Relaxed structures from a DFT study of these cases:
- the reaction O-H* + Si(nPr)(OMe)3 → O-Si(nPr)(OMe)2* + MeOH (Si(nPr)(OMe)3 = trimethoxy(propyl)silane) on amorphous Ta2O5 with 4.7 OH per nm²
- the reaction Si(nPr)(OMe)3 → Si(nPr)(OMe)2* + OMe* (Si(nPr)(OMe)3 = trimethoxy(propyl)silane) on amorphous Ta2O5 with 4.7 OH per nm²
- trimethoxy(propyl)silane adsorbed on amorphous Ta2O5 with 4.7 OH per nm²

They can include metastable forms and reference structures, such as a clean host or a free molecule. Learned potentials proposed many of the starting structures, and made any amorphous part.

A slab (C6H28O69SiTa24), relaxed in r2SCAN+rVV10 with the first 49 atoms held:
128
Lattice="11.1278 0 0 -0.443 11.4116 0 0 0 35" pbc="T T F"
H 3.724 9.519 6
H 2.882 7.387 6.176
O 2.842 9.295 6.318
O 2.924 6.495 6.567
H 0.595 9.244 6.573
H 1.854 0.684 7.546
O 0.745 9.534 7.479
H 6.773 5.905 7.679
O 9.882 7.999 7.74
O 7.698 6.181 7.752
O 4.599 10.292 7.785
O 2.536 0.328 8.125
O 4.84 5.154 8.054
Ta 2.679 9.712 8.248
Ta 3.183 6.081 8.387
O 7.596 0.341 8.471
O 9.711 10.951 8.577
H 5.228 4.592 8.747
O 1.61 5.16 8.701
O 10.525 2.332 8.774
O 10.202 5.142 8.752
Ta 9.133 6.652 8.841
O 3.209 7.957 8.753
Ta 5.841 0.005 9.033
O 1.934 2.64 8.963
Ta 10.502 9.309 9.037
O 4.866 1.625 9.154
Ta 9.224 1.087 9.33
Ta 0.372 3.85 9.551
O 7.918 2.576 9.663
O 1.227 9.526 9.707
Ta 3.028 1.444 9.814
O 8.508 8.423 9.819
O 3.427 10.754 9.916
O -0.254 7.551 10.128
O 3.652 5.792 10.381
O 8.093 5.994 10.474
O 5.946 4.169 10.618
O 5.814 10.594 10.649
Ta 7.89 4.029 10.814
O 9.86 3.814 10.904
O 9.649 0.663 11.041
O 5.704 8.032 10.97
O 10.435 9.963 11.014
O 1.763 1.004 11.234
O 3.557 2.826 11.165
O 1.224 3.877 11.188
Ta 7.494 7.897 11.373
O 2.809 8.551 11.393
Ta 4.322 4.613 11.552
Ta 0.808 8.417 11.558
Ta 4.356 9.547 11.63
Ta -0.207 11.402 12.204
O 1.252 6.78 12.448
O -0.049 2.032 12.53
O 7.712 9.4 12.476
O 8.013 3.532 12.596
O 3.71 11.128 12.64
Ta 1.96 2.693 12.705
O 10.199 8.083 12.713
O 0.977 9.964 12.732
O 5.377 5.502 12.878
Ta 10.043 3.583 12.967
O 2.925 4.582 12.958
O 10.006 5.421 13.012
O 7.707 6.813 13.003
O 4.896 8.954 13.343
O 1.595 0.857 13.696
O 3.555 2.255 13.716
O 9.724 11.094 13.694
O 0.801 3.882 13.847
Ta 1.7 5.777 14.044
Ta 9.651 7.019 14.097
Ta 3.401 0.375 14.222
Ta 8.219 10.151 14.165
O 6.8 11.382 14.209
Ta 6.517 5.889 14.309
O 3.021 7.139 14.312
O 9.437 3.119 14.749
O 0.146 6.677 14.938
O 8.68 8.481 14.991
O 2.931 9.977 15.013
Ta 4.071 8.485 15.07
O 6.333 4.214 15.23
O 8.362 5.651 15.161
O 5.645 7.103 15.299
O 4.901 0.781 15.474
H 0.258 0.743 15.79
O 2.254 5.168 15.808
H 0.648 10.579 15.794
Ta 8.075 3.747 15.87
O 5.625 9.67 15.923
Ta 6.596 0.32 16.038
O 2.292 0.798 16.235
O 8.118 10.793 16.18
C 0.997 0.128 16.298
O 7.431 2.028 16.299
H 3.903 3.334 16.372
H 2.613 5.818 16.422
H 5.78 9.306 16.801
O 3.667 7.988 16.922
H 8.348 10.163 16.869
H 0.927 3.367 17.095
H 4.921 5.505 17.268
H 0.271 11.387 17.338
H 5.055 2.542 17.418
C 4.029 2.92 17.376
H 4.176 7.37 17.453
Si 2.881 1.506 17.649
O 8.61 4.24 17.624
H 10.801 2.265 17.713
O 5.92 11.391 17.916
C 0.574 2.826 17.98
H 2.448 9.895 18.079
H 5.46 0.07 18.281
H 2.861 4.464 18.337
C 4.918 5.105 18.285
H 8.608 3.638 18.373
C 3.856 4.022 18.431
O 3.66 0.367 18.537
O 1.555 1.929 18.503
H 5.919 4.704 18.465
H 0.324 3.555 18.752
C 2.589 10.552 18.939
H 4.763 5.92 19
H 3.904 3.597 19.439
H 1.633 10.757 19.427
H 3.252 10.06 19.65

A slab (C6H28O69SiTa24), relaxed in r2SCAN+rVV10 with the first 49 atoms held:
128
Lattice="11.1278 0 0 -0.443 11.4116 0 0 0 35" pbc="T T F"
H 3.724 9.519 6
H 2.882 7.387 6.176
O 2.842 9.295 6.318
O 2.924 6.495 6.567
H 0.595 9.244 6.573
H 1.854 0.684 7.546
O 0.745 9.534 7.479
H 6.773 5.905 7.679
O 9.882 7.999 7.74
O 7.698 6.181 7.752
O 4.599 10.292 7.785
O 2.536 0.328 8.125
O 4.84 5.154 8.054
Ta 2.679 9.712 8.248
Ta 3.183 6.081 8.387
O 7.596 0.341 8.471
O 9.711 10.951 8.577
H 5.228 4.592 8.747
O 1.61 5.16 8.701
O 10.525 2.332 8.774
O 10.202 5.142 8.752
Ta 9.133 6.652 8.841
O 3.209 7.957 8.753
Ta 5.841 0.005 9.033
O 1.934 2.64 8.963
Ta 10.502 9.309 9.037
O 4.866 1.625 9.154
Ta 9.224 1.087 9.33
Ta 0.372 3.85 9.551
O 7.918 2.576 9.663
O 1.227 9.526 9.707
Ta 3.028 1.444 9.814
O 8.508 8.423 9.819
O 3.427 10.754 9.916
O -0.254 7.551 10.128
O 3.652 5.792 10.381
O 8.093 5.994 10.474
O 5.946 4.169 10.618
O 5.814 10.594 10.649
Ta 7.89 4.029 10.814
O 9.86 3.814 10.904
O 9.649 0.663 11.041
O 5.704 8.032 10.97
O 10.435 9.963 11.014
O 1.763 1.004 11.234
O 3.557 2.826 11.165
O 1.224 3.877 11.188
Ta 7.494 7.897 11.373
O 2.809 8.551 11.393
Ta 0.811 8.432 11.548
Ta 4.329 4.614 11.551
Ta 4.36 9.548 11.639
Ta -0.212 11.407 12.211
O 1.235 6.769 12.428
O -0.047 2.034 12.533
O 7.721 9.397 12.478
O 8.017 3.53 12.594
O 3.714 11.151 12.627
Ta 1.964 2.693 12.71
O 10.211 8.097 12.721
O 0.974 9.969 12.735
O 5.385 5.505 12.879
Ta 10.055 3.592 12.96
O 2.934 4.576 12.96
O 9.998 5.43 12.985
O 7.716 6.813 12.998
O 4.878 8.962 13.342
O 1.594 0.857 13.699
O 3.55 2.26 13.729
O 9.707 11.111 13.7
O 0.805 3.9 13.844
Ta 1.751 5.817 14.012
Ta 9.668 7.007 14.085
Ta 3.407 0.368 14.217
O 3.125 7.076 14.225
Ta 8.223 10.125 14.173
Ta 6.527 5.907 14.308
O 6.741 11.266 14.263
O 9.436 3.129 14.738
O 0.163 6.658 14.928
O 8.691 8.462 14.995
O 2.935 9.97 14.974
Ta 4.067 8.467 15.111
O 6.331 4.224 15.223
O 8.365 5.65 15.157
O 5.702 7.166 15.288
O 4.894 0.754 15.494
H 0.253 0.658 15.798
H 0.689 10.519 15.8
Ta 8.056 3.721 15.855
O 2.279 5.277 15.856
Ta 6.575 0.286 16.099
O 5.439 9.654 16.138
O 2.284 0.77 16.247
O 8.064 10.725 16.208
C 1.009 0.064 16.306
O 7.426 1.994 16.263
H 3.859 3.333 16.398
H 1.649 4.768 16.373
H 3.014 6.886 16.772
O 3.394 7.784 16.777
H 0.564 2.829 16.948
H 5.752 9.207 16.932
H 8.354 10.148 16.919
H 4.905 5.512 17.345
H 0.284 11.313 17.345
H 5.034 2.523 17.396
C 4.006 2.897 17.392
O 8.667 4.207 17.584
Si 2.88 1.465 17.664
H 8.766 5.117 17.878
H 2.495 9.873 17.942
O 6.394 0.059 17.992
C 0.503 2.682 18.035
H 10.668 2.217 18.256
C 4.95 5.048 18.331
H 5.493 0.108 18.368
H 2.887 4.449 18.414
O 3.675 0.325 18.533
O 1.548 1.853 18.528
H 0.538 3.654 18.532
C 3.873 3.979 18.474
H 5.943 4.604 18.455
C 2.658 10.459 18.848
H 4.836 5.835 19.079
H 1.721 10.59 19.393
H 3.933 3.527 19.47
H 3.366 9.927 19.482

A slab (C6H28O69SiTa24), relaxed in r2SCAN+rVV10 with the first 49 atoms held:
128
Lattice="11.1278 0 0 -0.443 11.4116 0 0 0 35" pbc="T T F"
H 3.724 9.519 6
H 2.882 7.387 6.176
O 2.842 9.295 6.318
O 2.924 6.495 6.567
H 0.595 9.244 6.573
H 1.854 0.684 7.546
O 0.745 9.534 7.479
H 6.773 5.905 7.679
O 9.882 7.999 7.74
O 7.698 6.181 7.752
O 4.599 10.292 7.785
O 2.536 0.328 8.125
O 4.84 5.154 8.054
Ta 2.679 9.712 8.248
Ta 3.183 6.081 8.387
O 7.596 0.341 8.471
O 9.711 10.951 8.577
H 5.228 4.592 8.747
O 1.61 5.16 8.701
O 10.525 2.332 8.774
O 10.202 5.142 8.752
Ta 9.133 6.652 8.841
O 3.209 7.957 8.753
Ta 5.841 0.005 9.033
O 1.934 2.64 8.963
Ta 10.502 9.309 9.037
O 4.866 1.625 9.154
Ta 9.224 1.087 9.33
Ta 0.372 3.85 9.551
O 7.918 2.576 9.663
O 1.227 9.526 9.707
Ta 3.028 1.444 9.814
O 8.508 8.423 9.819
O 3.427 10.754 9.916
O -0.254 7.551 10.128
O 3.652 5.792 10.381
O 8.093 5.994 10.474
O 5.946 4.169 10.618
O 5.814 10.594 10.649
Ta 7.89 4.029 10.814
O 9.86 3.814 10.904
O 9.649 0.663 11.041
O 5.704 8.032 10.97
O 10.435 9.963 11.014
O 1.763 1.004 11.234
O 3.557 2.826 11.165
O 1.224 3.877 11.188
Ta 7.494 7.897 11.373
O 2.809 8.551 11.393
Ta 0.812 8.421 11.545
Ta 4.327 4.61 11.554
Ta 4.375 9.517 11.611
Ta -0.207 11.401 12.214
O 1.216 6.749 12.376
O 7.71 9.415 12.455
O 3.755 11.205 12.516
O -0.039 2.031 12.555
O 8.016 3.518 12.589
Ta 1.952 2.719 12.717
O 10.208 8.105 12.72
O 0.991 9.984 12.729
O 2.912 4.601 12.938
O 5.381 5.468 12.918
Ta 10.052 3.6 12.959
O 9.974 5.439 12.989
O 7.691 6.828 13.001
O 4.826 9.007 13.342
O 3.573 2.289 13.678
O 9.696 11.119 13.691
O 1.618 0.877 13.78
O 0.791 3.922 13.841
Ta 1.744 5.845 14.011
Ta 3.465 0.38 14.085
Ta 9.656 7.021 14.085
O 3.027 7.209 14.19
Ta 8.193 10.156 14.152
O 6.684 11.281 14.235
Ta 6.489 5.952 14.349
O 9.412 3.151 14.738
O 0.159 6.668 14.925
O 8.643 8.486 14.96
O 2.897 10.073 15.019
O 8.359 5.68 15.135
Ta 3.994 8.538 15.135
O 5.658 7.265 15.261
O 6.304 4.36 15.394
O 4.81 0.791 15.466
O 2.416 5.243 15.744
H 0.044 10.088 15.663
Ta 8.086 3.78 15.885
Ta 6.525 0.358 16.051
H 2.297 4.337 16.078
O 5.41 9.697 16.147
H 0.16 1.168 16.175
O 7.339 2.045 16.195
O 7.99 10.767 16.162
H 4.414 3.426 16.516
H 6.098 9.099 16.464
H 3.028 6.847 16.728
C 0.184 9.902 16.731
O 3.336 7.773 16.759
H 0.858 9.048 16.832
H 8.437 10.364 16.91
O 2.532 2.753 16.961
H 1.765 11.304 17.042
C 0.35 0.996 17.243
H 10.348 9.612 17.162
C 3.862 3.091 17.392
C 0.751 11.132 17.425
H 0.523 5.775 17.539
O 8.762 4.127 17.58
H 10.496 0.883 17.718
H 4.358 2.217 17.814
H 9.716 3.918 17.785
Si 1.233 2.464 17.928
O 0.218 3.767 17.914
O 6.33 0.183 17.962
H 3.839 3.893 18.135
C 0.636 5.071 18.363
H 5.526 10.813 18.385
H 0.868 10.921 18.493
H 1.678 5.059 18.685
H 0.009 5.364 19.206
H 3.188 0.861 19.26
O 1.716 2.341 19.48
C 2.725 1.498 20.018
H 3.502 2.114 20.473
H 2.283 0.86 20.786

A slab (C6H28O69SiTa24), relaxed in r2SCAN+rVV10 with the first 49 atoms held:
128
Lattice="11.1278 0 0 -0.443 11.4116 0 0 0 35" pbc="T T F"
H 3.724 9.519 6
H 2.882 7.387 6.176
O 2.842 9.295 6.318
O 2.924 6.495 6.567
H 0.595 9.244 6.573
H 1.854 0.684 7.546
O 0.745 9.534 7.479
H 6.773 5.905 7.679
O 9.882 7.999 7.74
O 7.698 6.181 7.752
O 4.599 10.292 7.785
O 2.536 0.328 8.125
O 4.84 5.154 8.054
Ta 2.679 9.712 8.248
Ta 3.183 6.081 8.387
O 7.596 0.341 8.471
O 9.711 10.951 8.577
H 5.228 4.592 8.747
O 1.61 5.16 8.701
O 10.525 2.332 8.774
O 10.202 5.142 8.752
Ta 9.133 6.652 8.841
O 3.209 7.957 8.753
Ta 5.841 0.005 9.033
O 1.934 2.64 8.963
Ta 10.502 9.309 9.037
O 4.866 1.625 9.154
Ta 9.224 1.087 9.33
Ta 0.372 3.85 9.551
O 7.918 2.576 9.663
O 1.227 9.526 9.707
Ta 3.028 1.444 9.814
O 8.508 8.423 9.819
O 3.427 10.754 9.916
O -0.254 7.551 10.128
O 3.652 5.792 10.381
O 8.093 5.994 10.474
O 5.946 4.169 10.618
O 5.814 10.594 10.649
Ta 7.89 4.029 10.814
O 9.86 3.814 10.904
O 9.649 0.663 11.041
O 5.704 8.032 10.97
O 10.435 9.963 11.014
O 1.763 1.004 11.234
O 3.557 2.826 11.165
O 1.224 3.877 11.188
Ta 7.494 7.897 11.373
O 2.809 8.551 11.393
Ta 4.322 4.607 11.548
Ta 0.807 8.42 11.548
Ta 4.374 9.521 11.607
Ta -0.2 11.4 12.214
O 1.235 6.758 12.407
O 7.701 9.404 12.464
O 3.784 11.218 12.513
O -0.04 2.027 12.569
O 8.005 3.502 12.586
Ta 1.948 2.725 12.718
O 10.207 8.081 12.71
O 0.988 9.974 12.728
O 2.907 4.621 12.939
O 5.369 5.493 12.89
Ta 10.027 3.577 12.986
O 9.97 5.417 12.983
O 7.689 6.812 12.99
O 4.828 9.023 13.357
O 3.571 2.321 13.686
O 9.706 11.108 13.687
O 1.651 0.876 13.77
O 0.79 3.917 13.852
Ta 1.73 5.834 14.03
Ta 3.511 0.406 14.088
Ta 9.636 6.998 14.072
Ta 8.205 10.154 14.169
O 6.678 11.276 14.246
Ta 6.477 5.943 14.326
O 2.964 7.236 14.316
O 9.389 3.166 14.758
O 0.131 6.637 14.931
O 8.654 8.474 14.94
O 2.89 10.102 15.002
O 8.326 5.677 15.131
Ta 4.015 8.569 15.136
O 5.635 7.256 15.219
O 6.279 4.31 15.32
O 4.856 0.834 15.466
O 2.403 5.212 15.778
Ta 8.022 3.779 15.903
H 0.288 8.957 15.964
Ta 6.558 0.332 16.065
H 2.183 4.338 16.112
H -0.252 10.644 16.117
O 8.064 10.776 16.137
O 5.37 9.765 16.217
O 7.374 2.037 16.326
C 0.04 9.751 16.671
H 8.554 10.306 16.837
H 3.167 6.989 16.928
O 3.481 7.903 16.862
H 7.364 8.017 17.015
H 5.447 9.473 17.134
H 0.927 9.976 17.266
H 0.745 6.812 17.403
O 10.068 9.378 17.521
O 8.622 4.351 17.574
H 8.823 5.298 17.793
H 6.867 6.54 17.862
C 7.506 7.422 17.917
O 6.449 0.045 17.987
O 8.873 6.98 17.993
H 2.35 5.032 18.436
C 0.541 7.139 18.43
Si 10.057 8.027 18.466
H 6.878 0.658 18.589
H 1.333 7.862 18.665
H 7.242 7.995 18.809
H -0.084 5.174 19.085
C 2.036 5.353 19.432
C 0.632 5.944 19.39
H 2.758 6.097 19.777
O 9.572 8.517 19.946
H 10.295 10.471 19.976
H 2.093 4.492 20.101
H 0.333 6.252 20.398
C 10.174 9.604 20.633
H 0.026 9.321 21.031
H 9.527 9.879 21.465

A slab (C6H28O69SiTa24), relaxed in r2SCAN+rVV10 with the first 49 atoms held:
128
Lattice="11.1278 0 0 -0.443 11.4116 0 0 0 35" pbc="T T F"
H 3.724 9.519 6
H 2.882 7.387 6.176
O 2.842 9.295 6.318
O 2.924 6.495 6.567
H 0.595 9.244 6.573
H 1.854 0.684 7.546
O 0.745 9.534 7.479
H 6.773 5.905 7.679
O 9.882 7.999 7.74
O 7.698 6.181 7.752
O 4.599 10.292 7.785
O 2.536 0.328 8.125
O 4.84 5.154 8.054
Ta 2.679 9.712 8.248
Ta 3.183 6.081 8.387
O 7.596 0.341 8.471
O 9.711 10.951 8.577
H 5.228 4.592 8.747
O 1.61 5.16 8.701
O 10.525 2.332 8.774
O 10.202 5.142 8.752
Ta 9.133 6.652 8.841
O 3.209 7.957 8.753
Ta 5.841 0.005 9.033
O 1.934 2.64 8.963
Ta 10.502 9.309 9.037
O 4.866 1.625 9.154
Ta 9.224 1.087 9.33
Ta 0.372 3.85 9.551
O 7.918 2.576 9.663
O 1.227 9.526 9.707
Ta 3.028 1.444 9.814
O 8.508 8.423 9.819
O 3.427 10.754 9.916
O -0.254 7.551 10.128
O 3.652 5.792 10.381
O 8.093 5.994 10.474
O 5.946 4.169 10.618
O 5.814 10.594 10.649
Ta 7.89 4.029 10.814
O 9.86 3.814 10.904
O 9.649 0.663 11.041
O 5.704 8.032 10.97
O 10.435 9.963 11.014
O 1.763 1.004 11.234
O 3.557 2.826 11.165
O 1.224 3.877 11.188
Ta 7.494 7.897 11.373
O 2.809 8.551 11.393
Ta 0.811 8.435 11.547
Ta 4.33 4.615 11.551
Ta 4.361 9.545 11.638
Ta 0.228 -0.001 12.21
O 1.234 6.772 12.429
O -0.049 2.037 12.528
O 7.723 9.401 12.471
O 8.017 3.533 12.596
O 3.707 11.15 12.62
Ta 1.962 2.693 12.709
O 10.211 8.1 12.721
O 0.975 9.973 12.733
O 5.385 5.51 12.88
Ta 10.057 3.596 12.963
O 2.94 4.571 12.966
O 9.997 5.435 12.982
O 7.714 6.817 13
O 4.877 8.963 13.34
O 1.583 0.859 13.699
O 3.546 2.252 13.729
O 9.706 11.114 13.699
O 0.807 3.905 13.839
Ta 1.756 5.821 14.007
Ta 9.67 7.01 14.085
Ta 3.394 0.358 14.207
O 3.147 7.061 14.209
Ta 8.221 10.126 14.166
O 6.736 11.264 14.249
Ta 6.521 5.916 14.313
O 9.45 3.136 14.744
O 0.166 6.667 14.921
O 8.684 8.464 14.99
O 2.93 9.96 14.966
O 8.366 5.643 15.148
Ta 4.064 8.462 15.112
O 6.315 4.243 15.235
O 5.71 7.184 15.296
O 4.877 0.742 15.488
H 0.246 0.607 15.798
Ta 8.054 3.736 15.844
H 0.697 10.476 15.798
O 2.246 5.304 15.872
Ta 6.564 0.287 16.079
O 5.423 9.659 16.15
O 2.276 0.738 16.243
O 7.408 2.002 16.199
O 8.05 10.722 16.203
C 1.009 0.02 16.304
H 3.805 3.332 16.387
H 1.548 4.933 16.42
H 2.971 6.877 16.739
O 3.364 7.772 16.759
H 0.628 2.875 16.922
H 5.829 9.167 16.872
H 8.341 10.138 16.909
H 4.821 5.522 17.33
H 0.289 11.263 17.343
H 5.005 2.534 17.366
C 3.971 2.893 17.376
O 8.607 4.171 17.606
Si 2.866 1.446 17.655
O 6.411 0.119 17.985
C 0.478 2.632 17.982
H 2.509 9.86 17.954
H 10.661 2.087 18.063
C 4.878 5.059 18.317
H 5.509 0.129 18.361
H 8.416 3.642 18.384
H 2.831 4.415 18.414
H 5.884 4.644 18.432
O 3.672 0.323 18.534
O 1.527 1.832 18.512
C 3.827 3.967 18.464
H 0.399 3.559 18.554
C 2.665 10.454 18.857
H 4.752 5.844 19.065
H 1.725 10.58 19.398
H 3.903 3.512 19.458
H 3.375 9.931 19.496

A slab (C6H28O69SiTa24), relaxed in r2SCAN+rVV10 with the first 49 atoms held:
128
Lattice="11.1278 0 0 -0.443 11.4116 0 0 0 35" pbc="T T F"
H 3.724 9.519 6
H 2.882 7.387 6.176
O 2.842 9.295 6.318
O 2.924 6.495 6.567
H 0.595 9.244 6.573
H 1.854 0.684 7.546
O 0.745 9.534 7.479
H 6.773 5.905 7.679
O 9.882 7.999 7.74
O 7.698 6.181 7.752
O 4.599 10.292 7.785
O 2.536 0.328 8.125
O 4.84 5.154 8.054
Ta 2.679 9.712 8.248
Ta 3.183 6.081 8.387
O 7.596 0.341 8.471
O 9.711 10.951 8.577
H 5.228 4.592 8.747
O 1.61 5.16 8.701
O 10.525 2.332 8.774
O 10.202 5.142 8.752
Ta 9.133 6.652 8.841
O 3.209 7.957 8.753
Ta 5.841 0.005 9.033
O 1.934 2.64 8.963
Ta 10.502 9.309 9.037
O 4.866 1.625 9.154
Ta 9.224 1.087 9.33
Ta 0.372 3.85 9.551
O 7.918 2.576 9.663
O 1.227 9.526 9.707
Ta 3.028 1.444 9.814
O 8.508 8.423 9.819
O 3.427 10.754 9.916
O -0.254 7.551 10.128
O 3.652 5.792 10.381
O 8.093 5.994 10.474
O 5.946 4.169 10.618
O 5.814 10.594 10.649
Ta 7.89 4.029 10.814
O 9.86 3.814 10.904
O 9.649 0.663 11.041
O 5.704 8.032 10.97
O 10.435 9.963 11.014
O 1.763 1.004 11.234
O 3.557 2.826 11.165
O 1.224 3.877 11.188
Ta 7.494 7.897 11.373
O 2.809 8.551 11.393
Ta 4.327 4.609 11.548
Ta 0.816 8.416 11.543
Ta 4.376 9.521 11.604
Ta -0.202 11.397 12.218
O 1.231 6.723 12.357
O 7.708 9.405 12.472
O 3.77 11.224 12.511
O -0.051 2.024 12.567
O 8.002 3.509 12.585
Ta 1.941 2.718 12.715
O 10.237 8.088 12.737
O 0.999 9.977 12.719
O 2.921 4.602 12.946
O 5.376 5.501 12.89
Ta 10.032 3.589 12.983
O 9.955 5.432 12.995
O 7.702 6.828 12.996
O 4.834 9.027 13.338
O 1.639 0.872 13.749
O 3.554 2.314 13.721
O 9.72 11.099 13.711
O 0.782 3.927 13.818
Ta 1.741 5.847 13.997
Ta 3.494 0.395 14.085
Ta 9.661 7.009 14.096
O 2.99 7.262 14.168
Ta 8.197 10.168 14.167
O 6.743 11.366 14.234
Ta 6.486 5.96 14.324
O 9.393 3.198 14.762
O 0.182 6.633 14.929
O 8.654 8.474 14.949
O 2.884 10.099 15.028
O 8.327 5.694 15.142
Ta 3.975 8.559 15.114
O 5.633 7.252 15.244
O 6.276 4.319 15.308
O 4.863 0.8 15.451
O 2.485 5.19 15.713
H 3.087 4.442 15.776
Ta 8.021 3.792 15.905
H 0.662 0.421 16.091
Ta 6.564 0.353 16.077
O 5.414 9.707 16.099
O 7.966 10.676 16.188
O 7.395 2.045 16.317
H 6.084 9.101 16.436
H -0.349 9.388 16.363
H 3.106 6.841 16.716
O 3.361 7.781 16.759
H 8.189 10.031 16.892
H 2.133 0.112 17.024
C 1.08 0.4 17.1
H 0.239 5.144 17.189
H 0.973 9.024 17.438
C -0.062 9.386 17.423
H 1.031 1.412 17.507
O 8.58 4.389 17.583
H 7.014 7.244 17.551
H 9.012 5.267 17.72
H 1.038 6.611 17.748
O 10.072 6.638 17.768
C 0.198 5.939 17.929
O 6.318 0.133 17.968
O 8.419 8.691 18.041
C -0.122 10.822 17.975
H 9.965 11.153 18.06
Si 9.968 8.193 18.307
C 7.301 7.875 18.397
H 5.412 10.818 18.388
H 6.465 8.525 18.664
H 0.26 5.529 18.938
H 0.288 10.839 18.989
H 7.532 7.239 19.255
O 10.235 8.072 19.912
H 9.271 9.826 20.514
C 10.01 9.1 20.865
H -0.186 9.624 21.085
H 9.641 8.642 21.783

A slab (H12O66Ta24), relaxed in r2SCAN+rVV10 with the first 49 atoms held:
102
Lattice="11.1278 0 0 -0.443 11.4116 0 0 0 35" pbc="T T F"
H 3.724 9.519 6
H 2.882 7.387 6.176
O 2.842 9.295 6.318
O 2.924 6.495 6.567
H 0.595 9.244 6.573
H 1.854 0.684 7.546
O 0.745 9.534 7.479
H 6.773 5.905 7.679
O 9.882 7.999 7.74
O 7.698 6.181 7.752
O 4.599 10.292 7.785
O 2.536 0.328 8.125
O 4.84 5.154 8.054
Ta 2.679 9.712 8.248
Ta 3.183 6.081 8.387
O 7.596 0.341 8.471
O 9.711 10.951 8.577
H 5.228 4.592 8.747
O 1.61 5.16 8.701
O 10.525 2.332 8.774
O 10.202 5.142 8.752
Ta 9.133 6.652 8.841
O 3.209 7.957 8.753
Ta 5.841 0.005 9.033
O 1.934 2.64 8.963
Ta 10.502 9.309 9.037
O 4.866 1.625 9.154
Ta 9.224 1.087 9.33
Ta 0.372 3.85 9.551
O 7.918 2.576 9.663
O 1.227 9.526 9.707
Ta 3.028 1.444 9.814
O 8.508 8.423 9.819
O 3.427 10.754 9.916
O -0.254 7.551 10.128
O 3.652 5.792 10.381
O 8.093 5.994 10.474
O 5.946 4.169 10.618
O 5.814 10.594 10.649
Ta 7.89 4.029 10.814
O 9.86 3.814 10.904
O 9.649 0.663 11.041
O 5.704 8.032 10.97
O 10.435 9.963 11.014
O 1.763 1.004 11.234
O 3.557 2.826 11.165
O 1.224 3.877 11.188
Ta 7.494 7.897 11.373
O 2.809 8.551 11.393
Ta 0.811 8.427 11.544
Ta 4.327 4.612 11.552
Ta 4.378 9.512 11.611
Ta -0.207 11.404 12.217
O 1.215 6.759 12.402
O 7.7 9.409 12.468
O 3.764 11.203 12.513
O -0.041 2.03 12.562
O 8.009 3.507 12.584
Ta 1.953 2.715 12.717
O 10.199 8.1 12.713
O 0.992 9.982 12.725
O 2.92 4.595 12.95
O 5.372 5.517 12.887
Ta 10.041 3.594 12.973
O 9.953 5.432 12.997
O 7.693 6.826 13.001
O 4.824 8.997 13.341
O 3.57 2.281 13.682
O 9.698 11.11 13.692
O 1.625 0.87 13.769
O 0.791 3.925 13.841
Ta 1.747 5.84 14.014
Ta 3.472 0.37 14.082
Ta 9.65 7.023 14.084
O 3.069 7.155 14.208
Ta 8.192 10.16 14.161
Ta 6.485 5.957 14.327
O 6.703 11.31 14.254
O 9.393 3.174 14.746
O 0.148 6.665 14.915
O 8.653 8.491 14.971
O 2.898 10.063 15.01
Ta 3.996 8.528 15.143
O 8.329 5.691 15.167
O 6.291 4.288 15.26
O 5.662 7.247 15.275
O 4.823 0.784 15.468
O 2.344 5.277 15.813
Ta 8.021 3.77 15.874
Ta 6.524 0.348 16.079
O 5.422 9.688 16.123
O 7.995 10.756 16.178
O 7.365 2.039 16.274
H 1.902 4.575 16.297
H 6.097 9.093 16.47
H 2.987 6.874 16.762
O 3.338 7.785 16.763
H 8.403 10.321 16.93
O 8.605 4.245 17.603
H 8.841 5.124 17.906
O 6.329 0.135 17.972
H 5.444 10.827 18.426
